Relaxed point defects in HfTiO4 (P-1)

Each is one defect in a periodic cell, named by the atoms that it adds and removes. Nearby atoms may have rearranged, and its site needn't be the most stable one. Unless it was free, the lattice is the bulk crystal's, which may come from another functional.

One O vacancy (Hf16O63Ti16, charge +1, atomic moments summing to 0.7 μB), loosely relaxed in r2SCAN:
95
Lattice="-0.5554 -1.0788 10.6382 9.4808 -0.6269 5.44 -0.9285 9.4803 5.4822" pbc="T T T"
Hf -0.107 1.372 1.1
O 0.866 2.118 2.928
Ti 2.099 0.834 3.778
O 0.792 -0.119 4.639
O 5.647 -0.109 4.76
O 0.459 4.933 4.809
O 3.329 1.528 4.994
O 0.761 2.339 5.72
O 5.601 2.328 5.847
O 0.337 7.406 5.92
O 3.221 3.962 6.073
Hf -0.306 0.751 6.477
Hf 4.583 0.71 6.576
Hf -0.651 5.737 6.584
Hf 4.273 5.7 6.636
Ti 6.828 3.041 7.118
Ti 1.961 3.062 7.055
Ti 1.732 7.944 7.093
O 5.922 -0.569 7.43
O 1.007 -0.54 7.393
O 5.57 4.437 7.54
O 0.679 4.46 7.471
O 3.074 1.564 7.722
O 7.933 1.548 7.769
O 2.795 6.532 7.844
O 0.633 1.776 8.34
O 5.507 1.731 8.423
O 0.326 6.799 8.451
O 5.203 6.766 8.528
O 2.684 3.87 8.728
O 7.591 3.851 8.779
O 2.284 8.857 8.753
Ti 1.767 0.294 9.04
Ti 6.641 0.238 9.099
Ti 1.436 5.291 9.132
Ti 6.319 5.268 9.196
Hf 4.042 2.614 9.592
Hf 8.928 2.55 9.621
Hf 3.698 7.615 9.696
O 5.385 -0.654 10.087
O 0.547 -0.611 10.118
O 0.177 4.409 10.126
O 5.058 4.365 10.181
O 7.913 0.942 10.338
O 3.009 1 10.307
O 2.676 6 10.406
O 7.557 5.968 10.469
O 0.437 1.867 11.067
O 5.321 1.789 11.154
O 0.097 6.821 11.218
O 4.984 6.812 11.256
O 2.936 3.43 11.394
O 7.822 3.361 11.415
O 2.601 8.448 11.463
O 7.548 8.406 11.59
Hf 4.295 0.173 11.865
Hf -0.924 5.195 11.921
Hf 3.968 5.184 11.963
Ti 1.697 2.511 12.356
Ti 6.563 2.483 12.421
Ti 1.355 7.529 12.463
Ti 6.242 7.483 12.535
O 5.627 -1.106 12.76
O 0.386 3.883 12.813
O 5.29 3.895 12.843
O 2.794 1.009 13.046
O 7.685 0.985 13.084
O 2.475 6.03 13.147
O 7.353 5.98 13.207
O 5.242 1.207 13.738
O 0.036 6.237 13.796
O 4.915 6.219 13.831
O 2.403 3.315 14.046
O 7.312 3.318 14.071
O 2.093 8.356 14.122
O 6.967 8.284 14.2
Ti 6.347 -0.296 14.397
Ti 1.153 4.745 14.445
Ti 6.045 4.726 14.493
Hf 3.779 2.086 14.92
Hf 8.646 2.056 14.945
Hf 3.421 7.078 15.011
Hf 8.302 6.995 15.081
O 4.779 3.828 15.496
O 7.621 0.423 15.675
O 7.27 5.387 15.792
O 2.361 5.482 15.758
O 4.709 6.263 16.578
O 7.529 2.84 16.75
O 2.346 7.922 16.789
O 7.221 7.852 16.86
Ti 5.967 6.946 17.852
O 7.081 5.457 18.522
O 6.699 7.771 19.527
Hf 8.043 6.499 20.403

One O vacancy (Hf16O63Ti16, charge +2), relaxed in r2SCAN:
95
Lattice="-0.5554 -1.0788 10.6382 9.4808 -0.6269 5.44 -0.9285 9.4803 5.4822" pbc="T T T"
O 0.877 1.991 2.895
Ti 2.134 0.842 3.822
O 0.817 -0.132 4.658
O 5.61 -0.095 4.733
O 0.463 4.943 4.841
O 3.319 1.537 5.014
O 0.77 2.345 5.71
O 5.586 2.334 5.854
O 0.335 7.43 5.959
O 3.223 3.972 6.077
Hf -0.298 0.752 6.475
Hf 9.319 0.776 6.48
Hf 4.589 0.708 6.59
Hf -0.667 5.716 6.605
Hf 4.327 5.67 6.632
Ti 1.86 7.772 6.949
Ti 6.831 3.043 7.121
Ti 1.963 3.064 7.06
O 1.002 -0.556 7.41
O 5.946 -0.561 7.416
O 0.663 4.439 7.495
O 5.571 4.422 7.57
O 3.072 1.565 7.724
O 7.944 1.573 7.771
O 2.84 6.477 7.858
O 0.631 1.764 8.33
O 5.511 1.722 8.424
O 0.341 6.781 8.448
O 5.209 6.771 8.539
O 2.158 8.858 8.603
O 2.672 3.861 8.743
O 7.608 3.868 8.776
Ti 1.772 0.297 9.039
Ti 6.654 0.231 9.101
Ti 1.425 5.277 9.157
Ti 6.327 5.275 9.217
Hf 8.938 2.55 9.613
Hf 4.053 2.618 9.589
Hf 3.692 7.62 9.698
O 5.391 -0.656 10.078
O 0.554 -0.607 10.14
O 0.175 4.406 10.157
O 5.061 4.372 10.193
O 7.928 0.943 10.328
O 3.009 1.012 10.312
O 2.67 6.011 10.414
O 7.568 5.981 10.485
O 5.326 1.794 11.149
O 0.432 1.882 11.057
O 0.094 6.808 11.236
O 4.973 6.83 11.246
O 2.926 3.44 11.407
O 7.824 3.357 11.397
O 2.583 8.46 11.431
O 7.557 8.413 11.588
Hf 4.292 0.191 11.859
Hf -0.935 5.181 11.939
Hf 3.97 5.191 11.969
Ti 1.698 2.505 12.35
Ti 6.562 2.487 12.416
Ti 1.357 7.529 12.462
Ti 6.244 7.482 12.537
O 5.616 -1.103 12.748
O 5.287 3.898 12.848
O 0.351 3.837 12.858
O 2.795 1.011 13.063
O 7.681 0.993 13.072
O 2.476 6.026 13.18
O 7.352 5.978 13.218
O 5.243 1.223 13.732
O 0.036 6.225 13.815
O 4.922 6.232 13.821
O 7.332 3.347 14.048
O 2.402 3.328 14.058
O 2.115 8.374 14.103
O 6.983 8.279 14.198
Ti 6.329 -0.292 14.371
Ti 1.139 4.734 14.452
Ti 6.058 4.745 14.482
Hf 3.79 2.103 14.922
Hf 8.65 2.074 14.925
Hf 3.425 7.088 15.009
Hf 8.315 6.986 15.096
O 4.777 3.842 15.494
O 7.593 0.456 15.656
O 7.267 5.388 15.802
O 2.28 5.555 15.861
O 4.708 6.264 16.576
O 7.513 2.847 16.738
O 2.351 7.936 16.758
O 7.224 7.855 16.86
Ti 5.971 6.95 17.848
O 7.082 5.47 18.531
O 6.692 7.782 19.526
Hf 8.039 6.515 20.397

One O vacancy (Hf16O63Ti16, charge +2), relaxed in HSE06:
95
Lattice="-0.5554 -1.0788 10.6382 9.4808 -0.6269 5.44 -0.9285 9.4803 5.4822" pbc="T T T"
O 0.88 1.983 2.901
Ti 2.131 0.834 3.823
O 0.818 -0.126 4.646
O 5.609 -0.086 4.72
O 0.458 4.949 4.825
O 3.317 1.526 5.002
O 0.765 2.349 5.72
O 5.584 2.342 5.865
O 0.345 7.437 5.969
O 3.228 3.962 6.089
Hf -0.298 0.756 6.475
Hf 9.319 0.781 6.479
Hf 4.592 0.713 6.587
Hf -0.661 5.723 6.6
Hf 4.33 5.676 6.627
Ti 1.866 7.774 6.951
Ti 1.968 3.068 7.063
Ti 6.835 3.052 7.125
O 5.962 -0.55 7.412
O 1.021 -0.54 7.401
O 0.684 4.452 7.482
O 5.591 4.439 7.562
O 3.074 1.57 7.718
O 7.944 1.582 7.77
O 2.84 6.489 7.847
O 0.63 1.761 8.334
O 5.51 1.717 8.427
O 0.334 6.759 8.455
O 5.209 6.765 8.547
O 2.139 8.855 8.596
O 2.66 3.847 8.744
O 7.588 3.852 8.789
Ti 1.768 0.294 9.034
Ti 6.648 0.225 9.099
Ti 1.42 5.267 9.151
Ti 6.324 5.27 9.216
Hf 8.929 2.542 9.621
Hf 4.048 2.612 9.592
Hf 3.69 7.616 9.701
O 0.548 -0.596 10.123
O 5.386 -0.648 10.065
O 0.17 4.411 10.14
O 5.057 4.379 10.179
O 7.924 0.936 10.322
O 3.011 1.003 10.3
O 2.674 6.002 10.399
O 7.572 5.975 10.475
O 0.428 1.889 11.07
O 5.322 1.803 11.16
O 0.095 6.816 11.244
O 4.972 6.838 11.257
O 2.929 3.432 11.419
O 7.829 3.352 11.414
O 2.589 8.449 11.448
O 7.561 8.406 11.604
Hf 4.294 0.197 11.857
Hf -0.932 5.191 11.934
Hf 3.973 5.197 11.965
Ti 1.702 2.513 12.353
Ti 6.567 2.495 12.419
Ti 1.359 7.535 12.469
Ti 6.249 7.488 12.543
O 5.636 -1.087 12.741
O 0.372 3.859 12.844
O 5.305 3.913 12.839
O 2.792 1.014 13.056
O 7.682 1.002 13.068
O 2.478 6.031 13.174
O 7.352 5.981 13.212
O 5.241 1.219 13.736
O 0.033 6.22 13.824
O 4.921 6.225 13.826
O 2.384 3.312 14.065
O 7.312 3.33 14.059
O 2.095 8.359 14.114
O 6.962 8.265 14.206
Ti 6.323 -0.295 14.366
Ti 1.132 4.728 14.448
Ti 6.056 4.739 14.476
Hf 3.786 2.098 14.927
Hf 8.648 2.068 14.931
Hf 3.423 7.08 15.013
Hf 8.316 6.983 15.097
O 4.771 3.849 15.481
O 7.594 0.451 15.648
O 7.271 5.381 15.787
O 2.284 5.547 15.849
O 4.71 6.269 16.588
O 7.518 2.841 16.756
O 2.357 7.923 16.773
O 7.227 7.846 16.874
Ti 5.975 6.955 17.854
O 7.082 5.474 18.527
O 6.674 7.772 19.534
Hf 8.036 6.513 20.403

One O vacancy (Hf16O63Ti16, charge +1, atomic moments summing to 0.7 μB), loosely relaxed in HSE06:
95
Lattice="-0.5554 -1.0788 10.6382 9.4808 -0.6269 5.44 -0.9285 9.4803 5.4822" pbc="T T T"
Hf -0.135 1.389 1.071
O 0.866 2.054 2.912
Ti 2.132 0.822 3.789
O 0.813 -0.116 4.624
O 5.643 -0.096 4.744
O 0.454 4.932 4.792
O 3.316 1.526 5.001
O 0.752 2.349 5.731
O 5.59 2.339 5.863
O 0.318 7.401 5.914
O 3.224 3.955 6.09
Hf -0.305 0.758 6.478
Hf 4.59 0.714 6.581
Hf -0.653 5.738 6.579
Hf 4.267 5.713 6.643
Ti 1.964 3.068 7.062
Ti 6.83 3.059 7.12
Ti 1.727 7.954 7.081
O 5.944 -0.556 7.423
O 1.029 -0.523 7.383
O 0.697 4.472 7.463
O 5.583 4.455 7.534
O 3.074 1.569 7.719
O 7.932 1.565 7.761
O 2.803 6.534 7.871
O 0.63 1.771 8.34
O 5.503 1.723 8.427
O 0.319 6.784 8.454
O 5.212 6.765 8.54
O 2.666 3.853 8.738
O 7.571 3.833 8.79
O 2.29 8.873 8.761
Ti 1.762 0.289 9.036
Ti 6.636 0.229 9.095
Ti 1.437 5.292 9.127
Ti 6.313 5.262 9.194
Hf 8.925 2.534 9.617
Hf 4.042 2.608 9.596
Hf 3.7 7.604 9.698
O 0.539 -0.603 10.105
O 5.385 -0.645 10.071
O 0.175 4.419 10.11
O 5.051 4.375 10.168
O 7.917 0.932 10.325
O 3.009 0.996 10.294
O 2.678 5.991 10.407
O 7.554 5.959 10.458
O 0.431 1.88 11.069
O 5.318 1.797 11.163
O 0.1 6.83 11.229
O 4.983 6.819 11.271
O 7.825 3.349 11.424
O 2.939 3.419 11.414
O 2.608 8.441 11.48
O 7.549 8.402 11.603
Hf 4.296 0.175 11.861
Hf -0.917 5.202 11.917
Hf 3.97 5.193 11.967
Ti 1.701 2.51 12.356
Ti 6.566 2.492 12.421
Ti 1.362 7.535 12.469
Ti 6.247 7.486 12.545
O 5.651 -1.089 12.747
O 0.404 3.891 12.803
O 5.307 3.912 12.835
O 2.789 1.001 13.047
O 7.687 0.997 13.076
O 2.476 6.037 13.148
O 7.353 5.985 13.203
O 5.234 1.204 13.743
O 0.034 6.225 13.8
O 4.914 6.215 13.837
O 2.38 3.288 14.056
O 7.293 3.308 14.077
O 2.075 8.344 14.131
O 6.951 8.268 14.209
Ti 6.335 -0.304 14.381
Ti 1.146 4.733 14.442
Ti 6.04 4.725 14.488
Hf 3.784 2.09 14.93
Hf 8.645 2.061 14.941
Hf 3.416 7.072 15.022
Hf 8.305 6.99 15.085
O 4.773 3.837 15.482
O 7.611 0.435 15.661
O 2.369 5.463 15.743
O 7.275 5.384 15.78
O 4.708 6.269 16.596
O 7.531 2.84 16.764
O 2.362 7.923 16.789
O 7.231 7.846 16.875
Ti 5.979 6.949 17.857
O 7.085 5.461 18.516
O 6.683 7.761 19.534
Hf 8.039 6.488 20.406

One O vacancy (Hf16O63Ti16), loosely relaxed in HSE06:
95
Lattice="-0.5554 -1.0788 10.6382 9.4808 -0.6269 5.44 -0.9285 9.4803 5.4822" pbc="T T T"
Hf -0.049 1.335 1.15
O 0.867 2.176 2.953
Ti 2.055 0.793 3.72
O 0.76 -0.098 4.645
O 5.666 -0.12 4.749
O 0.451 4.944 4.784
O 3.352 1.51 4.97
O 0.737 2.359 5.757
O 5.611 2.334 5.853
O 0.333 7.427 5.926
O 3.224 3.952 6.087
Hf 4.575 0.714 6.542
Hf -0.306 0.751 6.472
Hf 4.241 5.723 6.643
Hf -0.635 5.761 6.578
Ti 6.837 3.035 7.117
Ti 1.964 3.062 7.054
Ti 1.643 8.08 7.167
O 5.926 -0.554 7.423
O 1.031 -0.521 7.38
O 0.712 4.484 7.452
O 5.59 4.455 7.519
O 3.078 1.566 7.713
O 7.939 1.538 7.763
O 2.784 6.565 7.853
O 5.51 1.739 8.427
O 0.638 1.775 8.357
O 0.315 6.783 8.46
O 5.211 6.753 8.529
O 2.68 3.858 8.725
O 7.568 3.824 8.786
O 2.328 8.851 8.817
Ti 1.763 0.289 9.035
Ti 6.628 0.237 9.087
Ti 1.444 5.294 9.114
Ti 6.318 5.256 9.18
Hf 8.917 2.542 9.638
Hf 4.04 2.604 9.601
Hf 3.698 7.592 9.689
O 0.54 -0.603 10.085
O 5.376 -0.645 10.073
O 0.181 4.411 10.097
O 5.059 4.369 10.16
O 7.9 0.934 10.333
O 3.013 0.987 10.289
O 7.561 5.949 10.444
O 2.68 5.978 10.4
O 0.44 1.856 11.098
O 5.316 1.795 11.173
O 0.1 6.84 11.216
O 4.988 6.804 11.271
O 2.944 3.422 11.402
O 7.825 3.362 11.445
O 2.612 8.423 11.49
O 7.53 8.396 11.595
Hf 4.297 0.17 11.868
Hf -0.915 5.213 11.897
Hf 3.972 5.187 11.964
Ti 1.703 2.525 12.364
Ti 6.567 2.484 12.432
Ti 1.359 7.531 12.467
Ti 6.239 7.494 12.535
O 5.654 -1.095 12.752
O 0.419 3.927 12.786
O 5.315 3.909 12.832
O 2.805 1.039 13.032
O 7.691 0.987 13.083
O 2.472 6.033 13.135
O 7.353 5.99 13.186
O 5.248 1.196 13.75
O 0.036 6.242 13.798
O 4.909 6.21 13.844
O 2.382 3.305 14.051
O 7.286 3.286 14.094
O 2.068 8.334 14.134
O 6.932 8.276 14.204
Ti 6.359 -0.301 14.412
Ti 1.154 4.746 14.439
Ti 6.032 4.713 14.496
Hf 3.763 2.06 14.919
Hf 8.638 2.028 14.968
Hf 3.416 7.067 15.023
Hf 8.301 7.009 15.064
O 4.777 3.829 15.479
O 7.634 0.396 15.667
O 2.392 5.445 15.713
O 7.279 5.386 15.764
O 4.702 6.268 16.595
O 7.542 2.831 16.77
O 2.339 7.91 16.809
O 7.217 7.84 16.871
Ti 5.967 6.948 17.855
O 7.086 5.454 18.505
O 6.684 7.749 19.526
Hf 8.036 6.489 20.409

One Ti vacancy (Hf16O64Ti15), relaxed in r2SCAN:
95
Lattice="-0.5554 -1.0788 10.6382 9.4808 -0.6269 5.44 -1.4838 8.4016 16.1204" pbc="T T T"
O 1.088 -0.133 2.201
O 2.577 0.496 4.189
O 5.76 -0.165 4.857
O 0.742 2.243 5.779
Hf 4.607 0.659 6.662
Hf -0.418 0.815 6.652
O 1.07 -0.429 7.316
O 5.892 -0.639 7.533
O 3.068 1.59 7.734
O 0.619 1.82 8.387
O 5.503 1.691 8.486
Ti 1.766 0.329 9.071
Ti 6.637 0.233 9.155
Hf 4.02 2.635 9.636
O 0.537 -0.598 10.061
O 0.181 4.477 10.079
O 5.398 -0.671 10.157
O 3.024 0.979 10.303
O 7.932 0.884 10.396
O 0.484 1.857 11.041
O 5.325 1.773 11.216
O 2.911 3.449 11.332
Hf 4.262 0.15 11.943
Hf -0.533 0.255 11.897
Hf -0.885 5.287 11.891
Ti 1.635 2.529 12.405
Ti 6.528 2.522 12.462
O 0.48 4.081 12.732
O 5.648 -1.129 12.81
O 5.233 3.869 12.892
O 2.906 1.24 13.013
O 7.646 1.052 13.193
O 0.29 1.471 13.501
O 0.031 6.334 13.746
O 5.261 1.166 13.824
O 2.433 3.458 14.01
O 7.26 3.334 14.129
Ti 1.152 4.812 14.442
Ti 6.369 -0.291 14.484
Ti 5.951 4.688 14.534
Hf 3.7 2.081 14.851
Hf 8.613 2.064 15.023
O -0.094 3.846 15.395
O 4.753 3.792 15.531
O 2.864 0.258 15.576
O 7.602 0.431 15.742
O 2.404 5.444 15.744
O 4.98 1.226 16.538
O -0.142 6.295 16.477
O 2.627 2.81 16.646
O 4.703 6.24 16.64
O 7.549 2.87 16.812
Hf -1.17 4.659 17.178
Hf 3.637 4.635 17.341
Ti 1.391 1.961 17.676
Ti 6.283 1.928 17.753
Ti 0.899 7.115 17.846
O 0.169 3.391 18.069
O 5.016 3.34 18.172
O 7.335 0.379 18.444
O 7.082 5.5 18.495
O 2.216 5.637 18.536
O -0.221 5.697 19.049
O 4.674 5.644 19.205
O 2.217 2.881 19.28
O 7.015 2.712 19.425
O 1.916 8.01 19.517
Ti 0.931 4.232 19.735
Ti 5.771 4.134 19.83
Hf 8.407 1.427 20.261
Hf 3.206 6.514 20.373
Hf 8.016 6.523 20.392
O 4.541 3.273 20.85
O 2.116 4.914 21.051
O 7.018 4.866 21.072
O -0.461 5.887 21.771
O 4.422 5.683 21.948
O 7.246 2.286 22.118
O 2.094 7.326 22.139
O 6.9 7.322 22.162
Hf 3.338 4.072 22.642
Ti 0.786 6.512 23.11
Ti 5.691 6.418 23.157
O 6.813 4.917 23.819
O 1.909 5.025 23.814
O 4.346 5.11 24.541
O 6.433 7.218 24.842
O 1.529 7.317 24.77
Hf 7.688 5.841 25.6
Hf 2.843 6.014 25.691
O 6.689 4.341 26.398
O 6.749 6.801 27.442
O 1.702 6.842 27.487
Ti 5.451 5.908 28.449
O 6.241 6.79 30.07
